Relaxed point defects in Rb3BiBr6 (Pnma)

Each is one defect in a periodic cell, named by the atoms that it adds and removes. Nearby atoms may have rearranged, and its site needn't be the most stable one. Unless it was free, the lattice is the bulk crystal's, which may come from another functional.

Bi in place of one Br atom (Bi17Br95Rb48, charge +2), loosely relaxed in r2SCAN+rVV10:
160
Lattice="-13.1658 0 8.3971 -13.1658 0 -8.3971 0 -26.7087 0" pbc="T T T"
Bi -13.202 -13.487 -8.274
Rb -13.105 -17.697 -7.753
Rb -12.976 -22.523 -7.729
Br -14.929 -6.671 -7.232
Br -14.734 -1.829 -6.93
Br -14.705 -11.633 -6.755
Br -12.185 -25.487 -6.004
Br -11.799 -8.792 -5.988
Br -11.703 -4.66 -6.032
Br -16.108 -22.098 -5.931
Br -16.189 -17.909 -5.938
Br -12.359 -14.843 -5.864
Br -12.761 -20.03 -5.348
Rb -15.481 -25.515 -4.769
Rb -15.298 -9.036 -4.815
Rb -15.25 -4.209 -4.787
Rb -15.579 -14.642 -4.682
Rb -10.985 -11.901 -4.411
Br -8.886 -14.939 -4.255
Br -8.821 -24.983 -4.213
Bi -6.576 -13.34 -4.167
Br -17.544 -11.661 -4.158
Bi -10.961 -6.686 -4.238
Br -17.49 -1.697 -4.174
Bi -15.364 -20.014 -4.12
Rb -11.076 -22.423 -3.625
Rb -11.179 -17.546 -3.613
Rb -19.895 -9.116 -3.573
Rb -6.703 -9.142 -3.624
Rb -19.86 -4.194 -3.605
Rb -6.762 -4.172 -3.604
Rb -10.814 -1.143 -3.591
Br -13.608 -6.596 -3.096
Br -4.799 -20.054 -3.033
Br -17.983 -20.014 -2.963
Br -18.179 -24.9 -2.676
Br -5.008 -24.901 -2.675
Br -18.352 -15.033 -2.62
Br -14.613 -17.75 -2.451
Br -5.229 -15.161 -2.456
Br -13.973 -11.885 -2.491
Br -10.223 -4.575 -2.463
Br -14.598 -22.11 -2.393
Br -10.3 -8.942 -2.416
Br -14.107 -1.276 -2.434
Br -21.162 -22.104 -1.787
Br -8.014 -22.107 -1.769
Br -8.035 -17.908 -1.792
Br -7.559 -11.967 -1.763
Br -16.806 -8.804 -1.799
Br -16.806 -4.566 -1.766
Br -3.604 -4.609 -1.798
Br -20.699 -1.317 -1.795
Br -7.534 -1.29 -1.777
Br -21.14 -17.831 -1.661
Br -20.66 -12.008 -1.735
Br -3.642 -8.867 -1.682
Br -11.437 -14.869 -1.577
Br -11.589 -24.889 -1.526
Br -6.955 -6.637 -1.29
Br -11.433 -19.987 -1.198
Br -20.177 -6.667 -1.231
Rb -13.457 -8.974 -0.819
Rb -13.322 -4.178 -0.661
Rb -4.425 -17.762 -0.595
Rb -17.67 -17.582 -0.565
Rb -4.248 -1.163 -0.593
Rb -17.417 -1.145 -0.581
Rb -17.691 -22.453 -0.54
Rb -4.51 -22.457 -0.545
Rb -4.226 -12.147 -0.524
Rb -17.535 -11.967 -0.254
Bi -13.109 -13.232 -0.174
Br -24.091 -1.783 -0.134
Bi -13.162 -26.692 -0.008
Br -15.406 -24.988 0.025
Br -2.215 -24.994 0.03
Bi -21.921 -20.043 -0.004
Bi -8.819 -20.04 -0.029
Br -2.319 -15.085 0.026
Rb -8.441 -14.95 0.009
Bi -17.573 -6.654 0.01
Bi -4.382 -6.644 0.034
Br -10.923 -1.719 -0.011
Br -15.424 -14.851 0.077
Br -24.062 -11.808 0.365
Rb -8.348 -9.136 0.378
Rb -21.964 -14.78 0.545
Rb -21.909 -9.051 0.494
Rb -8.604 -4.225 0.499
Rb -22.079 -25.546 0.561
Rb -8.905 -25.517 0.559
Rb -13.007 -22.488 0.635
Rb -13.029 -17.504 0.605
Rb -21.78 -4.24 0.567
Br -19.309 -20.014 1.211
Br -6.207 -20.025 1.194
Br -14.944 -6.655 1.191
Br -14.737 -1.809 1.499
Br -9.58 -17.837 1.739
Br -14.553 -11.388 1.713
Br -18.374 -8.868 1.666
Br -5.156 -4.522 1.722
Br -18.797 -25.417 1.776
Br -5.617 -25.419 1.774
Br -22.68 -22.165 1.759
Br -9.551 -22.129 1.763
Br -5.178 -8.805 1.786
Br -11.484 -8.685 1.847
Br -18.33 -4.61 1.786
Br -22.729 -17.962 1.851
Br -18.732 -14.704 1.905
Br -5.599 -14.626 1.88
Bi -11.636 -11.524 2.118
Br -12.214 -25.408 2.416
Br -16.085 -22.145 2.449
Br -16.107 -17.891 2.391
Br -12.2 -14.469 2.405
Br -8.705 -11.798 2.378
Br -11.705 -4.616 2.401
Br -21.049 -11.526 2.519
Br -21.346 -1.781 2.666
Br -8.156 -1.816 2.68
Br -12.737 -19.993 2.972
Br -21.515 -6.717 2.99
Br -8.315 -6.686 2.958
Rb -15.503 -25.529 3.616
Rb -19.591 -22.501 3.56
Rb -6.408 -22.494 3.57
Rb -19.642 -17.605 3.6
Rb -6.472 -17.628 3.602
Rb -15.185 -4.214 3.647
Rb -15.549 -8.904 3.659
Rb -15.49 -14.79 3.961
Bi -10.905 -6.658 4.136
Bi -19.749 -26.697 4.194
Bi -6.579 -26.7 4.19
Br -8.814 -24.978 4.156
Bi -15.335 -20.03 4.212
Br -8.817 -15.118 4.241
Bi -6.641 -13.35 4.205
Br -17.511 -1.724 4.211
Br -17.384 -11.754 4.256
Rb -10.837 -1.105 4.727
Rb -11.112 -22.447 4.757
Rb -11.024 -17.715 4.821
Br -13.533 -6.761 5.328
Rb -10.611 -12.463 5.476
Br -10.247 -8.987 5.791
Br -14.554 -17.83 5.897
Br -10.209 -4.7 5.932
Br -14.115 -1.3 5.931
Br -14.562 -22.075 6.003
Br -13.999 -12.168 6.066
Br -11.582 -24.908 6.864
Br -11.605 -15.324 7.03
Br -11.38 -20.058 7.235
Rb -13.351 -4.229 7.722
Rb -13.334 -9.206 7.763
Bi -13.153 -0.019 8.364

Bi in place of one Br atom (Bi17Br95Rb48, charge +4), loosely relaxed in r2SCAN+rVV10:
160
Lattice="-13.1658 0 8.3971 -13.1658 0 -8.3971 0 -26.7087 0" pbc="T T T"
Bi -13.099 -13.476 -8.331
Rb -12.972 -22.538 -7.719
Rb -13.129 -17.801 -7.728
Br -14.784 -1.802 -6.965
Br -14.593 -11.573 -6.908
Br -11.795 -8.789 -6.07
Br -11.7 -4.658 -6.08
Br -12.201 -25.502 -6.011
Br -16.168 -17.896 -5.97
Br -12.357 -14.751 -6.029
Br -16.096 -22.058 -5.922
Br -12.75 -20.063 -5.3
Rb -15.355 -9.004 -4.864
Rb -15.5 -25.531 -4.799
Rb -15.549 -14.722 -4.773
Rb -15.261 -4.157 -4.841
Br -17.473 -11.708 -4.491
Rb -10.901 -11.806 -4.436
Bi -10.986 -6.653 -4.297
Br -8.832 -25.008 -4.228
Br -8.956 -14.878 -4.153
Bi -19.661 -13.403 -4.206
Br -17.518 -1.708 -4.225
Bi -15.359 -20.028 -4.095
Bi -6.565 -13.368 -4.086
Rb -11.069 -22.485 -3.65
Rb -6.783 -4.174 -3.668
Rb -19.828 -9.141 -3.649
Rb -6.781 -9.141 -3.585
Rb -19.879 -4.151 -3.637
Rb -10.839 -1.142 -3.62
Rb -11.14 -17.663 -3.533
Br -13.657 -6.569 -3.204
Br -4.799 -20.107 -3.03
Br -17.976 -20.056 -2.949
Br -18.183 -24.922 -2.701
Br -5.012 -24.933 -2.689
Br -18.236 -15.079 -2.667
Br -13.986 -12.051 -2.485
Br -10.255 -4.602 -2.489
Br -14.137 -1.268 -2.489
Br -14.618 -22.081 -2.36
Br -14.632 -17.679 -2.431
Br -10.352 -8.962 -2.433
Br -5.344 -15.184 -2.313
Br -8.041 -18.052 -1.869
Br -16.848 -4.603 -1.877
Br -21.156 -22.061 -1.811
Br -16.873 -8.93 -1.764
Br -3.654 -4.645 -1.846
Br -20.715 -1.313 -1.807
Br -7.545 -1.324 -1.793
Br -8.021 -22.224 -1.728
Br -20.353 -11.982 -1.694
Br -7.607 -11.953 -1.733
Br -3.657 -8.925 -1.687
Br -21.103 -17.774 -1.597
Br -11.599 -24.913 -1.54
Br -11.615 -15.089 -1.323
Br -20.254 -6.704 -1.323
Br -6.991 -6.639 -1.326
Br -11.443 -20.107 -1.193
Br -24.528 -20.083 -1.144
Rb -13.53 -8.918 -0.964
Rb -13.372 -4.155 -0.769
Rb -4.372 -17.846 -0.609
Rb -17.434 -1.13 -0.627
Rb -4.263 -1.119 -0.635
Rb -17.727 -22.514 -0.528
Rb -4.548 -22.515 -0.526
Rb -17.676 -17.678 -0.543
Br -2.287 -14.91 -0.24
Rb -4.423 -12 -0.221
Rb -8.371 -15.129 -0.146
Bi -13.097 -13.178 -0.113
Bi -17.62 -6.619 -0.08
Br -24.123 -1.796 -0.118
Br -10.956 -1.76 -0.059
Br -15.415 -25 0.008
Br -2.216 -24.972 0.019
Bi -21.907 -20.069 0.015
Bi -8.826 -20.141 -0.035
Bi -4.422 -6.64 -0.013
Bi -13.182 0 -0.046
Br -15.212 -14.65 0.429
Br -23.927 -11.867 0.399
Rb -8.417 -9.096 0.369
Rb -8.505 -4.112 0.388
Rb -8.918 -25.537 0.536
Rb -17.686 -11.776 0.479
Rb -21.916 -9.051 0.485
Rb -21.753 -4.202 0.516
Rb -22.081 -25.594 0.563
Rb -13.058 -17.712 0.632
Rb -13.006 -22.552 0.66
Rb -21.905 -14.946 0.673
Br -14.998 -6.618 1.102
Br -1.812 -6.648 1.142
Br -19.298 -20.062 1.235
Br -6.213 -20.056 1.172
Br -14.765 -1.843 1.43
Br -22.658 -22.188 1.74
Br -9.61 -17.872 1.67
Br -14.284 -11.046 1.686
Br -5.238 -8.862 1.699
Br -18.509 -8.69 1.75
Br -18.361 -4.566 1.662
Br -5.176 -4.558 1.694
Br -18.803 -25.441 1.771
Br -5.637 -25.424 1.75
Br -9.552 -22.161 1.796
Br -5.58 -14.673 1.829
Br -11.57 -8.524 1.795
Br -22.733 -18.009 1.93
Br -18.683 -14.797 2.038
Br -12.224 -25.462 2.388
Br -16.084 -22.159 2.436
Br -16.078 -17.81 2.428
Br -11.689 -4.502 2.356
Br -11.861 -13.801 2.533
Br -20.915 -11.557 2.48
Br -21.371 -1.792 2.656
Br -8.216 -1.81 2.682
Br -8.97 -11.426 2.789
Br -8.34 -6.636 2.926
Br -12.731 -20.054 3.012
Br -21.544 -6.714 2.961
Bi -11.761 -10.896 3.305
Rb -15.516 -25.577 3.586
Rb -19.599 -22.544 3.577
Rb -6.398 -22.516 3.56
Rb -19.621 -17.691 3.618
Rb -6.425 -17.732 3.591
Rb -15.742 -8.733 3.641
Rb -15.25 -4.17 3.608
Bi -10.93 -6.439 4.041
Br -8.661 -15.22 4.051
Bi -6.599 -26.698 4.166
Br -8.813 -24.959 4.154
Bi -15.343 -20.085 4.212
Br -17.534 -1.75 4.189
Bi -19.764 -0.004 4.179
Rb -15.455 -14.912 4.314
Br -17.307 -11.841 4.304
Rb -11.12 -22.48 4.772
Rb -10.887 -17.834 4.814
Rb -10.845 -1.022 4.766
Br -13.545 -6.704 5.247
Br -13.487 -11.853 5.499
Br -10.587 -9.358 5.475
Rb -10.165 -12.898 5.741
Br -14.524 -17.898 5.932
Br -10.254 -4.596 5.907
Br -14.138 -1.294 5.91
Br -14.578 -22.078 5.999
Br -11.571 -24.909 6.881
Br -11.6 -15.482 7.087
Rb -13.42 -9.101 7.732
Rb -13.421 -4.18 7.71
Bi -13.169 -0.009 8.353

Bi in place of one Br atom (Bi17Br95Rb48, charge -2), loosely relaxed in r2SCAN+rVV10:
160
Lattice="-13.1658 0 8.3971 -13.1658 0 -8.3971 0 -26.7087 0" pbc="T T T"
Bi -13.158 -26.693 -8.375
Rb -13.078 -22.488 -7.799
Rb -13.002 -17.555 -7.727
Br -14.861 -6.668 -7.165
Br -14.73 -11.489 -6.985
Br -14.695 -1.802 -6.829
Br -12.242 -25.362 -5.964
Br -16.158 -22.22 -5.98
Br -16.125 -17.956 -5.983
Br -12.16 -14.606 -6.02
Br -11.68 -8.731 -6.007
Br -11.736 -4.46 -5.869
Br -12.766 -20.073 -5.427
Rb -15.485 -25.466 -4.7
Rb -15.15 -9.156 -4.704
Rb -15.22 -4.275 -4.734
Rb -15.35 -14.492 -4.619
Br -17.539 -11.65 -4.35
Bi -19.748 -26.682 -4.193
Bi -6.576 -26.698 -4.196
Br -8.863 -25.043 -4.247
Bi -15.377 -20.047 -4.183
Br -8.796 -15.14 -4.241
Bi -6.594 -13.361 -4.206
Bi -10.948 -6.695 -4.186
Br -17.477 -1.654 -4.14
Rb -11.069 -17.683 -3.665
Rb -10.86 -1.279 -3.729
Rb -11.103 -22.434 -3.632
Rb -6.674 -4.191 -3.595
Rb -6.824 -9.177 -3.475
Rb -19.888 -9.141 -3.48
Rb -19.86 -4.167 -3.508
Rb -10.899 -12.374 -3.447
Br -4.869 -20.067 -2.981
Br -18 -20.041 -3.016
Br -13.566 -6.66 -2.963
Br -18.158 -15.276 -2.835
Br -4.922 -15.178 -2.775
Br -18.199 -24.862 -2.67
Br -5.044 -24.881 -2.665
Br -14.171 -11.799 -2.748
Br -14.592 -22.21 -2.463
Br -14.59 -18.016 -2.475
Br -10.154 -4.548 -2.397
Br -14.101 -1.319 -2.41
Br -10.215 -8.734 -2.346
Br -21.188 -22.215 -1.751
Br -21.207 -17.994 -1.83
Br -7.994 -17.961 -1.76
Br -7.52 -12.199 -1.768
Br -16.763 -4.531 -1.754
Br -7.51 -1.298 -1.781
Br -20.683 -1.234 -1.765
Br -8.021 -22.258 -1.748
Br -20.545 -12.113 -1.73
Br -3.637 -8.773 -1.685
Br -16.881 -8.733 -1.749
Br -3.538 -4.499 -1.736
Br -11.642 -15.345 -1.576
Br -11.631 -24.892 -1.545
Br -11.402 -20.048 -1.179
Br -20.181 -6.639 -1.156
Br -6.892 -6.566 -1.216
Rb -17.151 -12.387 -0.862
Rb -17.67 -22.408 -0.578
Rb -4.494 -22.444 -0.571
Rb -4.557 -17.572 -0.556
Rb -4.249 -12.258 -0.579
Rb -13.494 -9.19 -0.603
Rb -13.271 -4.234 -0.581
Rb -17.762 -17.6 -0.549
Rb -17.432 -1.241 -0.491
Rb -4.26 -1.239 -0.486
Br -24.074 -11.636 -0.188
Bi -21.967 -20.043 -0.058
Br -15.562 -15.255 -0.062
Br -10.889 -1.671 -0.056
Br -15.436 -25.031 0.031
Br -2.285 -25.05 0.044
Bi -8.779 -20.076 -0.04
Br -24.042 -1.63 0.045
Bi -13.165 0 -0.004
Br -2.227 -15.084 0.103
Bi -17.574 -6.644 0.074
Bi -4.304 -6.618 0.083
Bi -12.83 -13.11 0.184
Bi -10.661 -11.475 0.286
Rb -8.906 -25.468 0.497
Rb -22.062 -25.425 0.517
Rb -9.009 -14.865 0.499
Rb -13.059 -22.484 0.614
Rb -13.13 -17.49 0.599
Rb -22.106 -14.467 0.593
Rb -21.753 -9.161 0.558
Rb -21.862 -4.299 0.635
Rb -8.653 -4.265 0.602
Rb -8.391 -8.883 0.662
Br -19.376 -20.055 1.196
Br -6.159 -20.069 1.183
Br -14.955 -6.63 1.244
Br -15.034 -11.406 1.513
Br -14.71 -1.806 1.539
Br -22.694 -17.929 1.723
Br -5.724 -14.685 1.69
Br -18.873 -14.625 1.716
Br -18.329 -4.425 1.725
Br -18.806 -25.401 1.782
Br -5.657 -25.399 1.771
Br -22.745 -22.157 1.774
Br -9.566 -22.193 1.761
Br -9.522 -18.099 1.847
Br -5.12 -4.464 1.779
Br -18.361 -8.63 1.902
Br -5.081 -8.628 1.897
Br -12.22 -25.403 2.408
Br -16.187 -22.188 2.424
Br -11.689 -8.582 2.402
Br -16.199 -18.005 2.493
Br -11.736 -4.425 2.512
Br -21.266 -1.807 2.66
Br -8.125 -1.8 2.68
Br -21.457 -11.536 2.795
Br -8.085 -11.419 2.811
Br -12.392 -15.156 2.876
Br -12.818 -20.054 2.981
Br -21.494 -6.681 3.047
Br -8.303 -6.574 3.11
Rb -15.632 -14.4 3.25
Rb -6.448 -17.588 3.526
Rb -19.643 -22.491 3.57
Rb -6.462 -22.48 3.569
Rb -19.575 -17.558 3.551
Rb -15.465 -25.443 3.714
Rb -15.245 -9.064 3.697
Rb -15.212 -4.241 3.659
Br -8.854 -25.007 4.154
Br -8.835 -15.084 4.162
Bi -6.59 -13.379 4.171
Bi -10.965 -6.615 4.214
Bi -15.404 -20.067 4.252
Br -17.594 -11.559 4.305
Br -17.457 -1.654 4.26
Rb -11.067 -12.287 4.351
Rb -10.834 -1.216 4.742
Rb -11.117 -22.415 4.751
Rb -11.171 -17.648 4.778
Br -13.578 -6.632 5.447
Br -14.594 -22.302 5.903
Br -14.174 -12.089 5.949
Br -10.208 -8.757 5.961
Br -10.172 -4.422 6.042
Br -14.081 -1.307 6.009
Br -14.647 -18.092 6.107
Br -11.615 -24.883 6.865
Br -11.567 -15.23 6.95
Br -11.431 -20.062 7.212
Rb -13.295 -9.155 7.738
Rb -13.238 -4.203 7.83
Bi -13.154 -13.351 8.344

Bi in place of one Br atom (Bi17Br95Rb48, charge +3, atomic moments summing to 0.7 μB), loosely relaxed in r2SCAN+rVV10:
160
Lattice="-13.1658 0 8.3971 -13.1658 0 -8.3971 0 -26.7087 0" pbc="T T T"
Bi -13.134 -13.482 -8.308
Rb -12.977 -22.522 -7.712
Rb -13.098 -17.728 -7.698
Br -14.762 -1.81 -6.967
Br -14.571 -11.594 -6.774
Br -11.814 -8.766 -6.08
Br -11.711 -4.645 -6.076
Br -12.193 -25.495 -6.019
Br -16.1 -22.06 -5.92
Br -16.156 -17.88 -5.918
Br -12.327 -14.844 -5.897
Br -12.756 -20.046 -5.304
Rb -15.39 -8.984 -4.87
Rb -15.271 -4.186 -4.859
Rb -15.493 -25.516 -4.791
Rb -15.546 -14.637 -4.797
Rb -10.995 -11.823 -4.516
Br -17.517 -11.671 -4.438
Bi -10.988 -6.668 -4.301
Br -8.826 -25.002 -4.218
Bi -19.694 -13.404 -4.159
Br -17.515 -1.696 -4.22
Bi -15.361 -20.013 -4.082
Br -8.955 -14.848 -4.089
Bi -6.568 -13.346 -4.114
Rb -19.885 -4.168 -3.656
Rb -6.774 -4.169 -3.694
Rb -11.051 -22.434 -3.626
Rb -11.211 -17.565 -3.571
Rb -19.907 -9.155 -3.646
Rb -6.769 -9.122 -3.616
Rb -10.834 -1.155 -3.633
Br -13.653 -6.579 -3.187
Br -4.791 -20.093 -3.005
Br -17.982 -20.035 -2.94
Br -18.188 -24.91 -2.697
Br -5.001 -24.933 -2.688
Br -18.192 -15.064 -2.643
Br -10.355 -8.968 -2.461
Br -10.246 -4.595 -2.504
Br -14.131 -1.269 -2.49
Br -14.61 -22.097 -2.367
Br -14.644 -17.726 -2.379
Br -13.952 -12.103 -2.427
Br -5.338 -15.172 -2.335
Br -8.071 -18.051 -1.882
Br -16.832 -4.587 -1.875
Br -3.622 -4.617 -1.87
Br -21.152 -22.069 -1.79
Br -16.889 -8.931 -1.77
Br -20.719 -1.31 -1.828
Br -7.541 -1.319 -1.812
Br -8.019 -22.191 -1.716
Br -20.473 -12.017 -1.7
Br -7.53 -11.921 -1.736
Br -3.677 -8.897 -1.703
Br -11.607 -24.895 -1.554
Br -21.096 -17.806 -1.582
Br -6.976 -6.6 -1.351
Br -11.591 -15.123 -1.252
Br -20.217 -6.683 -1.316
Br -11.44 -20.041 -1.179
Br -24.527 -20.058 -1.117
Rb -13.549 -8.967 -0.964
Rb -13.342 -4.17 -0.74
Rb -4.365 -17.813 -0.569
Rb -17.441 -1.14 -0.624
Rb -4.261 -1.146 -0.627
Rb -17.713 -22.495 -0.53
Rb -4.547 -22.509 -0.518
Rb -17.688 -17.64 -0.518
Rb -4.295 -12.038 -0.292
Rb -8.309 -15.08 -0.248
Br -24.11 -1.786 -0.151
Bi -13.178 -26.704 -0.056
Br -2.305 -15.005 -0.097
Bi -17.601 -6.627 -0.083
Br -10.945 -1.732 -0.076
Br -15.415 -24.992 0.005
Br -2.213 -24.977 0.026
Bi -21.903 -20.059 0.036
Bi -8.826 -20.095 -0.013
Bi -13.106 -13.238 -0.048
Bi -4.404 -6.623 -0.032
Rb -8.353 -9.096 0.316
Br -15.276 -14.688 0.373
Br -23.958 -11.871 0.381
Rb -17.759 -11.808 0.43
Rb -21.966 -9.054 0.39
Rb -8.576 -4.163 0.426
Rb -8.919 -25.52 0.524
Rb -21.768 -4.22 0.518
Rb -22.084 -25.572 0.556
Rb -13 -22.528 0.654
Rb -13.053 -17.663 0.685
Rb -21.986 -14.894 0.655
Br -1.789 -6.661 1.104
Br -14.976 -6.639 1.107
Br -19.289 -20.059 1.249
Br -6.205 -20.036 1.193
Br -14.767 -1.826 1.421
Br -5.635 -25.405 1.746
Br -9.561 -17.827 1.698
Br -14.417 -11.115 1.667
Br -5.222 -8.803 1.708
Br -18.474 -8.694 1.739
Br -11.5 -8.478 1.688
Br -18.342 -4.556 1.66
Br -5.166 -4.513 1.664
Br -18.803 -25.415 1.764
Br -22.665 -22.196 1.755
Br -9.557 -22.143 1.803
Br -5.628 -14.677 1.853
Br -22.707 -18.014 1.952
Br -18.757 -14.81 1.993
Br -12.221 -25.453 2.382
Br -16.078 -22.148 2.441
Br -11.697 -4.565 2.368
Br -16.085 -17.814 2.466
Br -20.95 -11.537 2.475
Bi -11.597 -11.156 2.518
Br -8.762 -11.581 2.607
Br -21.363 -1.77 2.627
Br -12.103 -14.111 2.657
Br -8.196 -1.793 2.653
Br -21.554 -6.725 2.927
Br -8.318 -6.657 2.914
Br -12.721 -20.046 3.032
Rb -15.513 -25.56 3.574
Rb -19.594 -22.531 3.592
Rb -6.4 -22.499 3.569
Rb -19.618 -17.671 3.631
Rb -6.434 -17.671 3.615
Rb -15.184 -4.181 3.595
Rb -15.677 -8.767 3.651
Br -8.819 -24.96 4.148
Bi -10.905 -6.583 4.078
Bi -6.597 -26.693 4.16
Bi -15.339 -20.071 4.229
Br -8.715 -15.176 4.247
Br -17.311 -11.83 4.222
Br -17.521 -1.737 4.168
Bi -19.756 -0.001 4.171
Rb -15.396 -14.899 4.423
Rb -10.843 -1.064 4.733
Rb -11.092 -22.449 4.8
Rb -10.912 -17.789 4.833
Br -13.535 -6.727 5.264
Br -10.367 -9.175 5.533
Rb -10.401 -12.645 5.604
Br -10.228 -4.688 5.926
Br -14.133 -1.28 5.904
Br -14.573 -22.087 6.01
Br -14.508 -17.927 5.977
Br -13.782 -12.118 5.988
Br -11.576 -24.9 6.872
Br -11.593 -15.417 7.056
Rb -13.354 -9.171 7.692
Rb -13.381 -4.202 7.686
Bi -13.162 -0.011 8.347

Bi in place of one Br atom (Bi17Br95Rb48, charge +1, atomic moments summing to 0.7 μB), loosely relaxed in r2SCAN+rVV10:
160
Lattice="-13.1658 0 8.3971 -13.1658 0 -8.3971 0 -26.7087 0" pbc="T T T"
Bi -13.189 -13.461 -8.301
Rb -12.979 -22.526 -7.714
Rb -13.071 -17.672 -7.734
Br -14.94 -6.689 -7.236
Br -14.719 -1.833 -6.924
Br -14.706 -11.614 -6.794
Br -12.18 -25.498 -6.01
Br -11.777 -8.806 -5.991
Br -11.707 -4.642 -6.035
Br -16.091 -22.125 -5.921
Br -16.142 -17.942 -5.926
Br -12.311 -14.814 -5.897
Br -12.727 -20.021 -5.33
Rb -15.471 -25.503 -4.76
Rb -15.299 -9.065 -4.8
Rb -15.293 -4.238 -4.817
Rb -15.517 -14.644 -4.652
Br -8.855 -14.985 -4.31
Rb -10.938 -11.972 -4.276
Br -8.829 -24.996 -4.194
Bi -19.729 -13.406 -4.169
Bi -10.971 -6.701 -4.249
Br -17.494 -1.68 -4.21
Bi -6.59 0.002 -4.195
Bi -15.329 -20.03 -4.105
Bi -6.582 -13.342 -4.15
Br -17.495 -11.69 -4.133
Rb -11.046 -22.388 -3.591
Rb -11.171 -17.459 -3.563
Rb -19.937 -9.183 -3.614
Rb -6.713 -9.155 -3.6
Rb -19.874 -4.204 -3.619
Rb -6.755 -4.198 -3.611
Rb -10.828 -1.178 -3.61
Br -13.622 -6.586 -3.12
Br -4.8 -20.057 -2.983
Br -17.948 -20.044 -2.936
Br -18.182 -24.905 -2.677
Br -5.018 -24.911 -2.66
Br -18.215 -15.171 -2.573
Br -13.985 -11.846 -2.595
Br -5.13 -15.155 -2.523
Br -10.224 -4.568 -2.476
Br -14.565 -22.151 -2.394
Br -14.57 -17.819 -2.426
Br -10.331 -8.905 -2.408
Br -14.118 -1.267 -2.433
Br -21.159 -22.13 -1.759
Br -7.996 -22.105 -1.76
Br -16.909 -8.765 -1.827
Br -3.623 -4.586 -1.786
Br -16.817 -4.535 -1.795
Br -20.697 -1.308 -1.816
Br -7.535 -1.301 -1.78
Br -8.012 -17.822 -1.695
Br -20.701 -12.075 -1.74
Br -7.615 -12.013 -1.734
Br -3.619 -8.831 -1.742
Br -21.134 -17.87 -1.643
Br -11.412 -14.705 -1.599
Br -11.608 -24.885 -1.532
Br -20.218 -6.671 -1.265
Br -6.981 -6.664 -1.271
Br -11.405 -19.954 -1.173
Br -24.544 -20.075 -1.136
Rb -13.59 -8.995 -0.852
Rb -13.326 -4.194 -0.67
Rb -4.458 -17.702 -0.556
Rb -17.422 -1.183 -0.58
Rb -4.254 -1.186 -0.57
Rb -17.696 -22.469 -0.519
Rb -4.499 -22.461 -0.526
Rb -17.601 -17.632 -0.502
Rb -17.561 -12.234 -0.526
Rb -4.276 -12.149 -0.476
Bi -13.202 -13.067 -0.14
Br -24.084 -1.776 -0.148
Bi -13.17 -26.694 -0.009
Br -15.418 -24.998 0.038
Br -2.218 -25.016 0.038
Bi -21.919 -20.052 0.023
Bi -8.788 -20.013 -0.015
Bi -4.391 -6.678 0.013
Bi -17.621 -6.641 -0.003
Br -10.923 -1.705 -0.033
Br -2.292 -15.091 0.058
Br -15.413 -15.017 0.197
Rb -8.623 -14.836 0.315
Br -24.055 -11.788 0.286
Rb -8.422 -9.18 0.406
Rb -8.908 -25.5 0.535
Rb -21.961 -14.757 0.524
Rb -21.877 -9.08 0.478
Rb -8.645 -4.257 0.511
Rb -22.081 -25.55 0.56
Rb -13.011 -22.466 0.643
Rb -12.966 -17.414 0.627
Rb -21.794 -4.257 0.558
Br -19.315 -20.032 1.247
Br -6.183 -20.031 1.225
Br -14.997 -6.627 1.165
Br -15.014 -11.377 1.359
Br -14.733 -1.807 1.503
Br -18.387 -8.772 1.717
Br -5.17 -8.841 1.738
Br -18.372 -4.514 1.721
Br -5.181 -4.55 1.719
Br -18.804 -25.421 1.783
Br -5.63 -25.393 1.764
Br -22.68 -22.195 1.777
Br -9.547 -22.129 1.759
Br -9.555 -17.907 1.812
Br -11.631 -8.526 1.776
Br -22.725 -17.985 1.873
Br -18.75 -14.688 1.918
Br -5.556 -14.698 1.873
Bi -11.499 -11.421 1.905
Br -12.014 -14.377 2.299
Br -12.221 -25.401 2.41
Br -11.742 -4.548 2.428
Br -16.095 -22.152 2.466
Br -16.118 -17.915 2.492
Br -8.164 -11.655 2.639
Br -21.08 -11.514 2.556
Br -8.148 -1.804 2.65
Br -21.346 -1.782 2.662
Br -12.751 -19.982 2.986
Br -21.524 -6.721 2.991
Br -8.345 -6.698 2.955
Rb -15.501 -25.518 3.633
Rb -19.582 -22.507 3.586
Rb -6.412 -22.486 3.592
Rb -19.628 -17.595 3.638
Rb -15.409 -9.031 3.59
Rb -15.245 -4.242 3.625
Rb -6.414 -17.629 3.652
Rb -15.483 -14.632 3.771
Br -8.828 -24.983 4.144
Bi -10.948 -6.655 4.114
Bi -6.584 -26.695 4.175
Br -8.792 -15.144 4.204
Br -17.51 -1.71 4.226
Bi -15.334 -20.036 4.261
Br -17.44 -11.704 4.346
Rb -10.848 -1.142 4.696
Rb -11.114 -22.436 4.76
Rb -11.016 -17.721 4.859
Rb -10.631 -12.437 5.313
Br -13.568 -6.749 5.315
Br -10.287 -8.957 5.78
Br -10.234 -4.695 5.927
Br -14.119 -1.303 5.93
Br -14.551 -22.139 6.01
Br -14.555 -17.878 5.96
Br -14.015 -12.157 6.051
Br -11.581 -24.912 6.858
Br -11.594 -15.297 7
Rb -13.354 -4.245 7.72
Rb -13.327 -9.205 7.757
Bi -13.149 -0.028 8.356
